Relaxed point defects in ScVO4 (I41/amd)

Each is one defect in a periodic cell, named by the atoms that it adds and removes. Nearby atoms may have rearranged, and its site needn't be the most stable one. Unless it was free, the lattice is the bulk crystal's, which may come from another functional.

Hf in place of one V atom (HfO128Sc32V31, atomic moments summing to 0.8 μB), relaxed in r2SCAN:
192
Lattice="-13.562 0 0 0 -13.562 0 -6.781 -6.781 12.2327" pbc="T T T"
O -11.472 -8.471 0.329
O -8.853 -8.49 0.333
O -4.705 -8.483 0.337
O -2.085 -8.465 0.322
O -11.481 -1.709 0.326
O -8.859 -1.69 0.336
O -4.711 -1.682 0.336
O -2.092 -1.705 0.324
Sc -13.563 -8.47 0.691
Sc -13.571 -1.721 0.697
V -10.165 -11.866 0.766
V -3.395 -11.862 0.767
Sc -6.778 -8.479 0.766
V -10.178 -5.085 0.769
V -3.393 -5.081 0.768
Sc -6.784 -1.693 0.765
O -13.559 -13.27 0.981
O -13.56 -10.479 0.992
O -6.777 -13.182 1.192
O -6.777 -10.552 1.192
O -13.563 -6.405 1.212
O -6.784 -6.398 1.201
O -13.563 -3.787 1.209
O -6.784 -3.772 1.2
O -10.194 -13.186 1.844
O -3.363 -13.182 1.846
O -10.193 -10.557 1.864
O -3.367 -10.547 1.853
O -10.175 -6.4 1.857
O -3.39 -6.396 1.857
O -10.177 -3.773 1.864
O -3.391 -3.768 1.861
Hf -13.551 -11.878 2.293
V -6.77 -11.867 2.285
Sc -10.176 -8.474 2.292
Sc -3.397 -8.472 2.292
V -13.561 -5.095 2.3
V -6.781 -5.085 2.292
Sc -10.172 -1.698 2.292
Sc -3.394 -1.691 2.293
O -14.884 -8.503 2.734
O -12.25 -8.504 2.732
O -8.1 -8.476 2.726
O -5.473 -8.475 2.724
O -14.876 -1.675 2.726
O -12.246 -1.676 2.737
O -8.097 -1.689 2.724
O -5.47 -1.691 2.726
O -8.08 -11.868 3.376
O -5.462 -11.867 3.372
O -14.876 -5.089 3.393
O -12.246 -5.089 3.392
O -8.094 -5.084 3.385
O -5.468 -5.084 3.382
O -14.951 -11.868 3.592
O -12.158 -11.871 3.604
V -13.564 -15.265 3.819
V -6.784 -15.252 3.816
V -13.566 -8.474 3.817
V -6.786 -8.475 3.817
Sc -10.174 -5.079 3.821
Sc -3.387 -5.085 3.819
Sc -10.142 -11.855 3.888
Sc -3.394 -11.863 3.894
O -3.383 -7.158 4.249
O -10.178 -3.003 4.249
O -3.399 -13.953 4.256
O -10.162 -13.943 4.261
O -10.163 -9.772 4.259
O -3.404 -9.778 4.26
O -10.185 -7.152 4.251
O -3.38 -3.01 4.251
O -13.562 -13.948 4.914
O -6.783 -13.944 4.915
O -13.56 -9.785 4.923
O -6.783 -9.784 4.915
O -13.564 -7.158 4.906
O -6.784 -7.16 4.904
O -13.566 -3.013 4.914
O -6.783 -3.005 4.902
V -10.178 -15.257 5.347
V -3.38 -15.263 5.347
Sc -6.787 -11.864 5.346
V -10.181 -8.46 5.349
V -3.383 -8.465 5.349
Sc -13.566 -5.086 5.348
Sc -6.785 -5.082 5.343
Sc -13.571 -11.868 5.41
O -8.863 -11.863 5.771
O -4.716 -11.865 5.783
O -15.643 -5.085 5.782
O -11.489 -5.079 5.784
O -8.865 -5.078 5.776
O -4.705 -5.084 5.777
O -15.655 -11.867 5.924
O -11.493 -11.856 5.948
O -8.861 -15.259 6.426
O -4.7 -15.261 6.425
O -11.488 -15.242 6.45
O -15.636 -8.483 6.45
O -8.861 -8.461 6.424
O -4.701 -8.465 6.428
O -15.634 -15.245 6.45
O -11.488 -8.482 6.455
Sc -13.56 -15.258 6.889
Sc -6.78 -15.249 6.858
V -17.002 -11.865 6.935
V -10.134 -11.862 6.936
Sc -13.563 -8.475 6.888
Sc -6.781 -8.482 6.86
V -16.957 -5.082 6.873
V -10.175 -5.078 6.873
O -13.563 -17.335 7.316
O -6.779 -17.333 7.29
O -13.568 -13.182 7.336
O -6.786 -13.173 7.31
O -6.785 -10.558 7.308
O -13.578 -10.547 7.345
O -13.563 -6.396 7.31
O -6.785 -6.395 7.294
O -16.951 -17.331 7.965
O -10.179 -17.328 7.965
O -16.988 -13.181 8.024
O -10.142 -13.18 8.022
O -16.986 -10.548 8.022
O -10.13 -10.546 8.027
O -16.951 -6.394 7.967
O -10.175 -6.391 7.966
Sc -16.954 -15.255 8.408
Sc -10.175 -15.252 8.409
V -13.566 -11.867 8.43
V -6.782 -11.865 8.409
Sc -16.956 -8.472 8.409
Sc -10.178 -8.469 8.41
V -13.561 -5.086 8.408
V -6.781 -5.081 8.387
O -12.253 -15.255 8.848
O -8.1 -15.222 8.797
O -5.466 -15.22 8.791
O -8.1 -8.515 8.792
O -5.467 -8.506 8.794
O -14.878 -15.257 8.852
O -14.881 -8.466 8.853
O -12.256 -8.471 8.85
O -14.873 -18.648 9.503
O -12.25 -18.648 9.505
O -8.1 -18.634 9.474
O -5.464 -18.642 9.477
O -14.875 -11.871 9.528
O -12.251 -11.863 9.521
O -8.088 -11.863 9.51
O -5.473 -11.861 9.506
Sc -16.951 -18.649 9.927
Sc -10.171 -18.645 9.93
V -13.565 -15.253 9.943
V -6.781 -15.208 9.882
V -13.568 -8.473 9.944
V -6.784 -8.515 9.882
Sc -16.959 -11.866 9.959
Sc -10.165 -11.864 9.957
O -16.962 -16.574 10.365
O -10.166 -16.57 10.364
O -16.947 -13.947 10.393
O -10.181 -13.944 10.39
O -16.949 -9.786 10.391
O -10.187 -9.784 10.393
O -16.967 -7.158 10.37
O -10.164 -7.158 10.363
O -6.778 -16.556 10.892
O -6.787 -7.155 10.87
O -13.56 -16.567 11.032
O -13.563 -13.944 11.042
O -6.78 -13.932 11.035
O -13.568 -9.785 11.04
O -6.783 -9.785 11.046
O -13.566 -7.161 11.035
Sc -6.783 -18.641 11.407
Sc -13.561 -18.645 11.469
V -16.943 -15.267 11.469
V -10.18 -15.263 11.468
Sc -13.566 -11.863 11.474
Sc -6.785 -11.86 11.472
V -16.949 -8.469 11.472
V -10.186 -8.465 11.469
O -18.261 -18.643 11.9
O -15.634 -18.642 11.906
O -11.49 -18.644 11.91
O -8.865 -18.643 11.894
O -18.267 -11.865 11.904
O -15.645 -11.865 11.915
O -11.49 -11.864 11.915
O -8.866 -11.863 11.901
